Relaxed structures: Fm-3m Ag(100) on P4/nmm BiOF(001)

8 cells of Ag(100) on 5 of BiOF(001), with [010] along [120]; the film is strained by +2.1% and +2.1% in the plane and −3.0% along its normal. The learned potential PET-MAD placed the film on the substrate, for up to three pairs of terminations. DFT then relaxed up to 6 Å on each side of the interface, with the rest of the substrate held and the rest of the film rigid, and the same atoms of each slab alone.

The interface (Ag48Bi30F30O30), relaxed in r2SCAN+rVV10:
138
Lattice="3.7289 7.4578 0 -7.4578 3.7289 0 0 0 43.2" pbc="T T F"
F -5.457 3.902 7.271
F -1.728 3.902 7.271
F -5.457 7.631 7.271
F -1.728 7.631 7.271
F 2.001 7.631 7.271
Bi -0.102 1.746 8.095
Bi -3.831 5.475 8.095
Bi -0.102 5.475 8.095
Bi -3.831 9.204 8.095
Bi -0.102 9.204 8.095
O -1.885 1.847 9.404
O -3.744 3.707 9.403
O -0.016 3.707 9.403
O -5.613 5.576 9.404
O -1.885 5.576 9.404
O 1.844 5.576 9.404
O -3.744 7.436 9.403
O -0.016 7.436 9.403
O 3.713 7.435 9.403
O -1.885 9.305 9.404
Bi -5.639 3.669 10.691
Bi -1.91 3.669 10.691
Bi 1.819 3.669 10.691
Bi -1.91 7.398 10.691
Bi 1.819 7.398 10.691
F -3.68 1.938 11.565
F 0.049 1.938 11.565
F -3.68 5.666 11.565
F 0.049 5.666 11.565
F -3.68 9.395 11.565
F -5.593 3.729 13.445
F -1.864 3.729 13.445
F 1.864 3.729 13.445
F -1.864 7.458 13.445
F 1.864 7.458 13.445
Bi -3.729 1.864 14.294
Bi 0 1.864 14.294
Bi -3.729 5.593 14.294
Bi 0 5.593 14.294
Bi -3.729 9.322 14.294
O 0 0 15.592
O -1.864 1.864 15.592
O -3.729 3.729 15.592
O 0 3.729 15.592
O -5.593 5.593 15.592
O -1.864 5.593 15.592
O 1.864 5.593 15.592
O -3.729 7.458 15.592
O 0 7.458 15.592
O -1.864 9.322 15.592
Bi -5.593 3.729 16.889
Bi -1.864 3.729 16.889
Bi 1.864 3.729 16.889
Bi -1.864 7.458 16.889
Bi 1.864 7.458 16.889
F -3.729 1.864 17.739
F 0 1.864 17.739
F -3.729 5.593 17.739
F 0 5.593 17.739
F -3.729 9.322 17.739
F -5.601 3.784 19.616
F -1.848 3.756 19.622
F -1.895 7.437 19.625
F 1.874 7.427 19.618
F -5.582 7.465 19.638
Bi 0.007 1.867 20.48
Bi -3.735 5.591 20.477
Bi 0.01 5.589 20.481
Bi -3.734 9.307 20.482
Bi 0.004 9.316 20.478
O -3.728 3.725 21.748
O -1.864 1.864 21.751
O -7.456 3.73 21.753
O 0.006 3.732 21.799
O -5.598 5.596 21.799
O -1.862 5.593 21.756
O 1.87 5.587 21.808
O -3.732 7.454 21.808
O 0.006 7.455 21.758
O -1.862 9.317 21.752
Bi -5.596 7.449 23.049
Bi -5.614 3.687 23.064
Bi -1.898 3.754 23.063
Bi -1.828 7.429 23.066
Bi 1.898 7.49 23.064
F -3.728 1.875 23.802
F -0.082 1.742 23.868
F -3.599 5.491 23.867
F -0.142 5.671 23.876
F -3.636 9.478 23.874
Ag -3.631 1.815 26.221
Ag -0.822 2.765 26.205
Ag -4.58 4.63 26.208
Ag -1.763 5.546 26.219
Ag 1.048 6.469 26.213
Ag -2.712 8.323 26.216
Ag -3.628 11.135 26.22
Ag -5.494 7.415 26.267
Ag -2.689 3.676 28.148
Ag -5.487 2.76 28.152
Ag 0.087 4.608 28.175
Ag -6.424 5.533 28.172
Ag -3.617 6.48 28.176
Ag -0.84 7.418 28.155
Ag 1.956 8.336 28.151
Ag -4.568 9.287 28.178
Ag -3.629 1.819 30.115
Ag -0.837 2.739 30.119
Ag -7.359 3.683 30.121
Ag -4.552 4.61 30.119
Ag -1.765 5.545 30.121
Ag 1.021 6.482 30.119
Ag -5.494 7.408 30.116
Ag -2.694 8.353 30.119
Ag -1.765 0.885 32.109
Ag -5.494 2.749 32.109
Ag -2.697 3.682 32.109
Ag 0.099 4.614 32.109
Ag -6.426 5.546 32.109
Ag -3.63 6.478 32.109
Ag -0.833 7.41 32.109
Ag -4.562 9.275 32.109
Ag -3.633 1.816 34.101
Ag -0.836 2.748 34.101
Ag -7.362 3.68 34.101
Ag -4.565 4.613 34.101
Ag -1.768 5.545 34.101
Ag 1.028 6.477 34.101
Ag -5.497 7.409 34.101
Ag -2.7 8.341 34.101
Ag -1.77 0.885 36.042
Ag -5.499 2.75 36.042
Ag -2.702 3.682 36.042
Ag 0.094 4.614 36.042
Ag -6.431 5.547 36.042
Ag -3.635 6.479 36.042
Ag -0.838 7.411 36.042
Ag -4.567 9.276 36.042

The strained slab of Fm-3m Ag(100) alone (Ag48), relaxed in r2SCAN+rVV10:
48
Lattice="3.7289 7.4578 0 -7.4578 3.7289 0 0 0 23.04" pbc="T T F"
Ag -3.63 1.818 6.613
Ag -0.833 2.75 6.613
Ag -7.359 3.682 6.613
Ag -4.562 4.615 6.613
Ag -1.765 5.547 6.613
Ag 1.031 6.479 6.613
Ag -5.494 7.411 6.613
Ag -2.697 8.344 6.613
Ag -1.765 0.885 8.562
Ag -5.494 2.75 8.562
Ag -2.697 3.682 8.562
Ag 0.1 4.614 8.562
Ag -6.426 5.546 8.562
Ag -3.629 6.479 8.562
Ag -0.832 7.411 8.562
Ag -4.561 9.275 8.562
Ag -3.628 1.817 10.52
Ag -0.832 2.749 10.52
Ag -7.357 3.682 10.52
Ag -4.561 4.614 10.52
Ag -1.764 5.546 10.52
Ag 1.033 6.478 10.52
Ag -5.493 7.411 10.52
Ag -2.696 8.343 10.52
Ag -1.763 0.885 12.51
Ag -5.492 2.749 12.51
Ag -2.695 3.682 12.51
Ag 0.101 4.614 12.51
Ag -6.424 5.546 12.51
Ag -3.628 6.478 12.51
Ag -0.831 7.41 12.51
Ag -4.56 9.275 12.51
Ag -3.631 1.816 14.501
Ag -0.834 2.748 14.501
Ag -7.36 3.68 14.501
Ag -4.563 4.613 14.501
Ag -1.766 5.545 14.501
Ag 1.03 6.477 14.501
Ag -5.495 7.409 14.501
Ag -2.698 8.341 14.501
Ag -1.768 0.885 16.443
Ag -5.497 2.75 16.443
Ag -2.7 3.682 16.443
Ag 0.096 4.614 16.443
Ag -6.429 5.547 16.443
Ag -3.633 6.479 16.443
Ag -0.836 7.411 16.443
Ag -4.565 9.276 16.443
